Relaxed surfaces of CaYS2 (R-3m)

Miller indices refer to the conventional cell with roughly a = 4.0 Å, c = 19.4 Å. A slab's termination, or an adsorbate's site, needn't be the most stable one. Unless it was free, the lattice is the bulk crystal's, which may come from another functional.

A (10-14) slab (5 Ca, 10 S and 5 Y atoms), relaxed in r2SCAN:
20
Lattice="3.9351 0 0 0 7.948 0 0 0 26.5182" pbc="T T F"
S 0 0.074 7.573
S 0 4.15 7.57
Ca 1.968 2.091 7.735
Y 1.968 6.105 7.858
Y 0 0.077 10.426
S 1.968 2.047 10.479
Ca 0 4.048 10.461
S 1.968 6.057 10.494
S 0 0.068 13.234
Y 1.968 2.026 13.259
S 0 3.983 13.284
Ca 1.968 6 13.259
S 1.968 2.004 16.039
S 1.968 5.943 16.025
Ca 0 0.004 16.058
Y 0 3.975 16.093
Y 1.968 5.894 18.66
Ca 1.968 1.961 18.784
S 0 3.977 18.945
S 0 7.85 18.949

A (10-14) slab with S4Y2 beyond the crystal's formula (6 Ca, 16 S and 8 Y atoms), relaxed in r2SCAN:
30
Lattice="7.8702 0 0 0 7.948 0 0 0 23.7222" pbc="T T F"
Ca 1.965 2.11 7.649
S 0.041 4.223 7.59
S 3.893 4.223 7.59
S 0.034 0.008 7.683
S 3.901 0.007 7.671
Y 1.967 6.071 7.832
Y 5.906 6.072 7.795
Y 3.96 0.126 10.439
S 1.969 2.047 10.447
Ca 3.963 4.008 10.402
Ca 7.841 4.007 10.389
Y 7.854 0.119 10.466
S 5.906 2.028 10.525
S 1.969 6.071 10.504
S 5.903 6.066 10.465
S 3.931 0.075 13.197
S 7.869 3.98 13.218
S 7.868 0.056 13.275
Y 1.984 1.984 13.257
Y 5.878 1.977 13.284
S 3.935 3.985 13.257
Ca 1.997 6.044 13.333
Ca 5.874 6.043 13.32
Y 0.001 3.98 15.89
Y 3.932 3.979 15.928
S 1.934 2.095 16.039
S 5.937 2.096 16.051
S 1.926 5.829 16.132
S 5.944 5.828 16.132
Ca 0.002 7.941 16.074

A (10-14) slab with S2 beyond the crystal's formula (8 Ca, 18 S and 8 Y atoms), relaxed in r2SCAN:
34
Lattice="3.9351 0 0 0 15.896 0 0 0 26.5182" pbc="T T F"
Ca 1.968 9.98 7.602
S 0 12.098 7.598
S 0 8.197 7.708
S 0 15.801 7.722
Y 1.968 14.053 7.81
Y 0 7.925 10.24
Y 0 0.153 10.417
S 1.968 6.008 10.449
S 1.968 2.066 10.469
Ca 0 4.023 10.482
S 1.968 9.949 10.497
Ca 0 11.967 10.455
S 1.968 14.01 10.48
S 0 0.067 13.225
Ca 1.968 5.999 13.24
S 0 8.025 13.202
Y 1.968 2.026 13.259
S 0 3.985 13.293
Y 1.968 9.974 13.259
S 0 11.922 13.316
Ca 1.968 13.948 13.278
Ca 0 0.028 16.037
S 1.968 1.985 16.049
S 1.968 5.937 16.038
S 1.968 9.999 16.022
Y 0 3.898 16.102
Ca 0 7.98 16.063
S 1.968 13.94 16.069
Y 0 12.023 16.278
Y 1.968 5.894 18.708
S 0 4.146 18.796
S 0 11.751 18.811
S 0 7.849 18.92
Ca 1.968 9.968 18.916

A (10-14) slab with S8Y4 beyond the crystal's formula (6 Ca, 20 S and 10 Y atoms), relaxed in r2SCAN:
36
Lattice="7.8702 0 0 0 7.948 0 0 0 26.5182" pbc="T T F"
S 0.064 4.302 7.122
Ca 1.842 2.182 7.634
S 3.875 4.181 7.635
S 3.878 7.905 7.627
S 0.009 0.002 7.718
Y 5.942 5.955 7.733
Y 1.933 6.028 7.79
Y 3.965 0.136 10.357
Y 7.846 0.148 10.416
Ca 3.98 4.014 10.402
S 5.903 6.107 10.405
S 1.981 2.025 10.466
S 1.986 6.129 10.46
S 5.899 2 10.552
S 3.926 0.081 13.136
S 0.002 0.066 13.237
Y 1.968 2.026 13.259
Y 5.903 2.026 13.259
S 3.933 3.985 13.281
Ca 1.968 6 13.259
Ca 5.903 6 13.259
S 0.009 3.971 13.382
S 5.906 2.052 15.966
Ca 7.826 0.038 16.117
S 1.954 2.026 16.053
Y 3.959 3.904 16.102
S 1.949 5.87 16.058
S 5.903 5.892 16.113
Y 7.84 3.916 16.161
Y 2.002 5.972 18.728
S 3.926 4.05 18.8
Y 5.863 6.045 18.786
Ca 2.093 1.869 18.884
S 0.057 4.095 18.892
S 0.06 7.819 18.883
S 3.871 7.697 19.396

A (10-14) slab with Ca2S4 beyond the crystal's formula (8 Ca, 16 S and 6 Y atoms), relaxed in r2SCAN:
30
Lattice="7.8702 0 0 0 7.948 0 0 0 23.7222" pbc="T T F"
Ca 5.902 2.093 7.601
S 0.085 4.037 7.613
S 3.845 4.037 7.589
S 0.078 0.057 7.702
S 3.859 0.062 7.711
Ca 1.966 2.061 7.658
Y 1.97 5.977 7.729
Ca 3.981 4.06 10.349
Y 3.972 0.041 10.383
Y 7.833 0.04 10.378
Ca 7.83 4.063 10.364
S 1.965 6.057 10.44
S 1.961 1.999 10.536
S 5.91 2.007 10.467
S 5.906 6.086 10.581
S 3.931 3.965 13.141
S 0.006 0.104 13.187
S 3.927 0.096 13.255
Y 2.005 2.063 13.344
Y 5.865 2.062 13.34
S 0.002 3.994 13.282
Ca 2.008 5.988 13.358
Ca 5.856 5.991 13.373
S 1.889 2.046 16.02
S 5.978 2.041 16.011
Y 7.868 4.074 15.993
Ca 0.001 0.042 16.064
Ca 3.935 0.01 16.122
S 1.883 6.014 16.109
S 5.993 6.014 16.133
